Relaxed structures: P63/mmc Cr2AlC(0001) on R-3m RbTmO2(0001)

8 cells of Cr2AlC(0001) on 6 of RbTmO2(0001), with [11-20] along [1-100]; the film is strained by +4.4% and +4.4% in the plane and −3.5% along its normal. The learned potential PET-MAD placed the film on the substrate, for up to three pairs of terminations. DFT then relaxed up to 6 Å on each side of the interface, with the rest of the substrate held and the rest of the film rigid, and the same atoms of each slab alone.

The interface (16 Al, 16 C, 32 Cr, 36 O, 18 Rb and 18 Tm atoms), relaxed in r2SCAN+rVV10:
136
Lattice="-5.1049 -2.9473 0 5.1049 -8.842 0 0 0 46.08" pbc="T T F"
Rb 1.575 -8.917 6.655
Rb -0.126 -5.97 6.655
Rb -1.828 -3.022 6.655
O 3.34 -9.858 8.504
O 1.638 -6.911 8.504
O -0.064 -3.964 8.504
O 0.04 -9.797 8.609
O -1.662 -6.85 8.609
O -3.363 -3.903 8.609
Tm 3.408 -7.854 9.615
Tm 1.707 -4.907 9.615
Tm 0.005 -1.96 9.615
Tm 1.688 -10.812 9.763
Tm -0.013 -7.865 9.763
Tm -1.715 -4.917 9.763
O 5.067 -8.861 10.854
O 1.724 -8.825 10.907
O 0.022 -5.878 10.907
O 3.365 -5.914 10.854
O 1.664 -2.966 10.854
O -1.68 -2.93 10.907
Rb 0 -9.824 12.959
Rb -1.702 -6.877 12.959
Rb 1.702 -6.877 12.959
Rb -3.403 -3.93 12.959
Rb 0 -3.93 12.959
Rb -1.702 -0.982 12.959
O 0 -7.86 15.066
O 3.403 -7.859 15.066
O -1.702 -4.912 15.066
O 1.702 -4.912 15.066
O -3.403 -1.965 15.066
O 0 -1.965 15.066
Tm 1.702 -8.842 16.189
Tm 0 -5.895 16.189
Tm 3.403 -5.895 16.189
Tm -1.702 -2.947 16.189
Tm 1.702 -2.947 16.189
Tm 0 0 16.189
O 0 -9.824 17.312
O -1.702 -6.877 17.312
O 1.702 -6.877 17.312
O -3.403 -3.93 17.312
O 0 -3.93 17.312
O -1.702 -0.982 17.312
Rb 0 -7.86 19.419
Rb 3.403 -7.859 19.419
Rb -1.702 -4.912 19.419
Rb 1.702 -4.912 19.419
Rb -3.403 -1.965 19.419
Rb 0 -1.965 19.419
O 0.027 -11.771 21.516
O 1.677 -8.854 21.469
O -1.675 -8.825 21.517
O -3.377 -5.877 21.516
O -0.025 -5.907 21.469
O -1.726 -2.959 21.468
Tm 3.41 -9.818 22.575
Tm 1.708 -6.871 22.575
Tm 0.006 -3.924 22.575
Tm -0.014 -9.83 22.702
Tm -1.716 -6.883 22.701
Tm -3.417 -3.935 22.701
O 1.755 -10.774 23.745
O 3.357 -7.884 23.655
O 0.052 -7.826 23.745
O -1.649 -4.879 23.743
O 1.655 -4.936 23.655
O -0.045 -1.989 23.654
Rb 1.792 -8.786 25.644
Rb 0.09 -5.835 25.64
Rb -1.604 -2.886 25.64
Al 1.135 -10.613 29.327
Al -1.424 -9.137 29.339
Al 3.668 -9.148 29.327
Al 1.11 -7.636 29.342
Al -3.977 -4.731 29.339
Al -1.449 -6.173 29.355
Al 1.116 -4.691 29.358
Al -1.43 -3.244 29.358
Cr -0.582 -10.607 31.358
Cr 1.969 -9.131 31.361
Cr -0.586 -7.658 31.37
Cr -3.135 -6.185 31.383
Cr 1.972 -6.181 31.37
Cr -0.581 -4.716 31.38
Cr -3.136 -3.243 31.367
Cr -0.579 -1.766 31.367
C 0.268 -9.133 32.38
C -2.284 -7.659 32.393
C 2.821 -7.659 32.38
C 0.27 -6.187 32.39
C -2.285 -4.71 32.394
C -4.839 -3.236 32.382
C 0.266 -3.237 32.393
C -2.285 -1.763 32.381
Cr 1.117 -10.604 33.407
Cr -1.432 -9.134 33.409
Cr 3.67 -9.13 33.407
Cr 1.119 -7.66 33.41
Cr -1.433 -6.185 33.417
Cr -3.989 -4.706 33.414
Cr 1.118 -4.712 33.417
Cr -1.436 -3.234 33.413
Al -0.584 -10.607 35.443
Al 1.969 -9.133 35.443
Al -0.584 -7.659 35.443
Al -3.136 -6.186 35.443
Al 1.969 -6.186 35.443
Al -0.584 -4.712 35.443
Al -3.136 -3.238 35.443
Al -0.584 -1.765 35.443
Cr 1.12 -10.601 37.504
Cr -1.432 -9.128 37.504
Cr 3.672 -9.128 37.504
Cr 1.12 -7.654 37.504
Cr -1.432 -6.181 37.504
Cr -3.985 -4.707 37.504
Cr 1.12 -4.707 37.504
Cr -1.432 -3.233 37.504
C 0.268 -9.128 38.551
C -2.285 -7.655 38.551
C 2.82 -7.655 38.551
C 0.268 -6.181 38.551
C -2.285 -4.707 38.551
C -4.837 -3.234 38.551
C 0.268 -3.234 38.551
C -2.285 -1.76 38.551
Cr -0.583 -10.603 39.459
Cr 1.97 -9.13 39.459
Cr -0.583 -7.656 39.459
Cr -3.135 -6.182 39.459
Cr 1.97 -6.182 39.459
Cr -0.583 -4.709 39.459
Cr -3.135 -3.235 39.459
Cr -0.583 -1.761 39.459

The strained slab of P63/mmc Cr2AlC(0001) alone (16 Al, 16 C and 32 Cr atoms), relaxed in r2SCAN+rVV10:
64
Lattice="-5.1049 -2.9473 0 5.1049 -8.842 0 0 0 24" pbc="T T F"
Al 1.118 -10.613 6.982
Al -1.434 -9.139 6.982
Al 3.671 -9.139 6.982
Al 1.118 -7.665 6.982
Al -1.434 -6.192 6.982
Al -3.987 -4.718 6.982
Al 1.118 -4.718 6.982
Al -1.434 -3.244 6.982
Cr -0.584 -10.614 9.005
Cr 1.969 -9.14 9.005
Cr -0.584 -7.667 9.005
Cr -3.136 -6.193 9.005
Cr 1.969 -6.193 9.005
Cr -0.584 -4.719 9.005
Cr -3.136 -3.246 9.005
Cr -0.584 -1.772 9.005
C 0.267 -9.139 10.027
C -2.286 -7.666 10.027
C 2.819 -7.666 10.027
C 0.267 -6.192 10.027
C -2.286 -4.718 10.027
C -4.838 -3.245 10.027
C 0.267 -3.245 10.027
C -2.286 -1.771 10.027
Cr 1.117 -10.612 11.051
Cr -1.436 -9.138 11.051
Cr 3.669 -9.138 11.051
Cr 1.117 -7.665 11.051
Cr -1.436 -6.191 11.051
Cr -3.988 -4.717 11.051
Cr 1.117 -4.717 11.051
Cr -1.436 -3.244 11.051
Al -0.585 -10.615 13.084
Al 1.968 -9.141 13.084
Al -0.585 -7.667 13.084
Al -3.137 -6.194 13.084
Al 1.968 -6.194 13.084
Al -0.585 -4.72 13.084
Al -3.137 -3.246 13.084
Al -0.585 -1.773 13.084
Cr 1.119 -10.61 15.145
Cr -1.434 -9.136 15.145
Cr 3.671 -9.136 15.145
Cr 1.119 -7.662 15.145
Cr -1.434 -6.189 15.145
Cr -3.986 -4.715 15.145
Cr 1.119 -4.715 15.145
Cr -1.434 -3.241 15.145
C 0.266 -9.136 16.191
C -2.286 -7.663 16.191
C 2.819 -7.663 16.191
C 0.266 -6.189 16.191
C -2.286 -4.715 16.191
C -4.839 -3.242 16.191
C 0.266 -3.242 16.191
C -2.286 -1.768 16.191
Cr -0.584 -10.611 17.1
Cr 1.968 -9.138 17.1
Cr -0.584 -7.664 17.1
Cr -3.137 -6.19 17.1
Cr 1.968 -6.19 17.1
Cr -0.584 -4.717 17.1
Cr -3.137 -3.243 17.1
Cr -0.584 -1.769 17.1

The interface (16 Al, 16 C, 32 Cr, 36 O, 18 Rb and 18 Tm atoms), relaxed in r2SCAN+rVV10:
136
Lattice="-5.1049 -2.9473 0 5.1049 -8.842 0 0 0 46.08" pbc="T T F"
Rb 1.575 -8.917 6.513
Rb -0.126 -5.97 6.513
Rb -1.828 -3.022 6.513
O 3.34 -9.858 8.362
O 1.638 -6.911 8.362
O -0.064 -3.964 8.362
O 0.04 -9.797 8.467
O -1.662 -6.85 8.467
O -3.363 -3.903 8.467
Tm 3.408 -7.854 9.473
Tm 1.707 -4.907 9.473
Tm 0.005 -1.96 9.473
Tm 1.688 -10.812 9.621
Tm -0.013 -7.865 9.621
Tm -1.715 -4.917 9.621
O 5.067 -8.861 10.712
O 3.365 -5.914 10.712
O 1.664 -2.966 10.712
O 1.724 -8.825 10.765
O 0.022 -5.878 10.765
O -1.68 -2.93 10.765
Rb 0 -9.824 12.817
Rb -1.702 -6.877 12.817
Rb 1.702 -6.877 12.817
Rb -3.403 -3.93 12.817
Rb 0 -3.93 12.817
Rb -1.702 -0.982 12.817
O 0 -7.86 14.924
O 3.403 -7.859 14.924
O -1.702 -4.912 14.924
O 1.702 -4.912 14.924
O -3.403 -1.965 14.924
O 0 -1.965 14.924
Tm 1.702 -8.842 16.047
Tm 0 -5.895 16.047
Tm 3.403 -5.895 16.047
Tm -1.702 -2.947 16.047
Tm 1.702 -2.947 16.047
Tm 0 0 16.047
O 0 -9.824 17.17
O -1.702 -6.877 17.17
O 1.702 -6.877 17.17
O -3.403 -3.93 17.17
O 0 -3.93 17.17
O -1.702 -0.982 17.17
Rb 0 -7.86 19.277
Rb 3.403 -7.859 19.277
Rb -1.702 -4.912 19.277
Rb 1.702 -4.912 19.277
Rb -3.403 -1.965 19.277
Rb 0 -1.965 19.277
O 1.677 -8.854 21.337
O -0.025 -5.906 21.337
O -1.726 -2.959 21.338
O 0.028 -11.771 21.389
O -1.673 -8.823 21.388
O -3.375 -5.876 21.389
Tm 3.409 -9.819 22.446
Tm 1.707 -6.871 22.446
Tm 0.006 -3.924 22.447
Tm -0.011 -9.829 22.578
Tm -1.713 -6.882 22.577
Tm -3.416 -3.935 22.577
O 3.356 -7.884 23.526
O 1.655 -4.937 23.527
O -0.047 -1.99 23.527
O 1.757 -10.772 23.62
O 0.056 -7.824 23.619
O -1.645 -4.877 23.621
Rb 1.816 -8.771 25.545
Rb 0.107 -5.83 25.545
Rb -1.604 -2.886 25.544
Cr 0.889 -9.143 29.301
Cr -1.669 -7.668 29.29
Cr 3.424 -7.675 29.294
Cr 0.876 -6.204 29.304
Cr -1.663 -4.722 29.301
Cr 0.871 -3.255 29.293
Cr -4.221 -3.246 29.29
Cr -1.677 -1.782 29.304
C 0.026 -10.618 30.241
C -2.526 -6.198 30.241
C 2.583 -6.195 30.244
C 0.03 -1.775 30.243
C 2.583 -9.145 30.257
C 0.027 -7.674 30.253
C 0.03 -4.724 30.256
C -2.526 -3.253 30.253
Cr 1.726 -10.62 31.301
Cr -0.825 -9.146 31.293
Cr 4.286 -9.142 31.295
Cr 1.732 -7.669 31.303
Cr -0.827 -6.199 31.301
Cr -3.377 -4.725 31.293
Cr 1.733 -4.721 31.295
Cr -0.821 -3.247 31.302
Al 0.876 -9.145 33.339
Al -1.674 -7.674 33.339
Al 3.435 -7.672 33.339
Al 0.88 -6.195 33.339
Al -1.676 -4.724 33.339
Al -4.226 -3.254 33.339
Al 0.882 -3.251 33.339
Al -1.673 -1.774 33.339
Cr 1.731 -10.619 35.371
Cr -0.822 -9.145 35.371
Cr 4.283 -9.145 35.371
Cr 1.731 -7.672 35.371
Cr -0.822 -6.198 35.371
Cr -3.374 -4.724 35.371
Cr 1.731 -4.724 35.371
Cr -0.822 -3.251 35.371
C 0.027 -10.619 36.398
C 2.579 -9.145 36.398
C 0.027 -7.672 36.398
C -2.526 -6.198 36.398
C 2.579 -6.198 36.398
C 0.027 -4.724 36.398
C -2.526 -3.251 36.398
C 0.027 -1.777 36.398
Cr 0.879 -9.146 37.4
Cr -1.674 -7.672 37.4
Cr 3.431 -7.672 37.4
Cr 0.879 -6.198 37.4
Cr -1.674 -4.725 37.4
Cr -4.226 -3.251 37.4
Cr 0.879 -3.251 37.4
Cr -1.674 -1.777 37.4
Al 1.738 -10.611 39.505
Al -0.814 -9.137 39.505
Al 4.291 -9.137 39.505
Al 1.738 -7.664 39.505
Al -0.814 -6.19 39.505
Al -3.367 -4.716 39.505
Al 1.738 -4.716 39.505
Al -0.814 -3.243 39.505

The strained slab of P63/mmc Cr2AlC(0001) alone (16 Al, 16 C and 32 Cr atoms), relaxed in r2SCAN+rVV10:
64
Lattice="-5.1049 -2.9473 0 5.1049 -8.842 0 0 0 24" pbc="T T F"
Cr 0.877 -9.145 6.899
Cr -1.675 -7.671 6.899
Cr 3.43 -7.671 6.899
Cr 0.877 -6.198 6.899
Cr -1.675 -4.724 6.899
Cr -4.227 -3.251 6.899
Cr 0.877 -3.251 6.899
Cr -1.675 -1.777 6.899
C 0.026 -10.618 7.845
C 2.579 -9.144 7.845
C 0.026 -7.671 7.845
C -2.526 -6.197 7.845
C 2.579 -6.197 7.845
C 0.026 -4.723 7.845
C -2.526 -3.25 7.845
C 0.026 -1.776 7.845
Cr 1.727 -10.616 8.895
Cr -0.826 -9.142 8.895
Cr 4.279 -9.142 8.895
Cr 1.727 -7.669 8.895
Cr -0.826 -6.195 8.895
Cr -3.378 -4.721 8.895
Cr 1.727 -4.721 8.895
Cr -0.826 -3.248 8.895
Al 0.877 -9.144 10.936
Al -1.675 -7.67 10.936
Al 3.429 -7.67 10.936
Al 0.877 -6.197 10.936
Al -1.675 -4.723 10.936
Al -4.228 -3.249 10.936
Al 0.877 -3.249 10.936
Al -1.675 -1.776 10.936
Cr 1.728 -10.618 12.969
Cr -0.824 -9.144 12.969
Cr 4.281 -9.144 12.969
Cr 1.728 -7.671 12.969
Cr -0.824 -6.197 12.969
Cr -3.376 -4.723 12.969
Cr 1.728 -4.723 12.969
Cr -0.824 -3.25 12.969
C 0.024 -10.618 13.996
C 2.577 -9.144 13.996
C 0.024 -7.67 13.996
C -2.528 -6.197 13.996
C 2.577 -6.197 13.996
C 0.024 -4.723 13.996
C -2.528 -3.249 13.996
C 0.024 -1.776 13.996
Cr 0.877 -9.145 14.998
Cr -1.676 -7.671 14.998
Cr 3.429 -7.671 14.998
Cr 0.877 -6.197 14.998
Cr -1.676 -4.724 14.998
Cr 0.877 -3.25 14.998
Cr -4.228 -3.25 14.998
Cr -1.676 -1.776 14.998
Al 1.736 -10.61 17.103
Al -0.817 -9.136 17.103
Al 4.288 -9.136 17.103
Al 1.736 -7.663 17.103
Al -0.817 -6.189 17.103
Al -3.369 -4.715 17.103
Al 1.736 -4.715 17.103
Al -0.817 -3.242 17.103
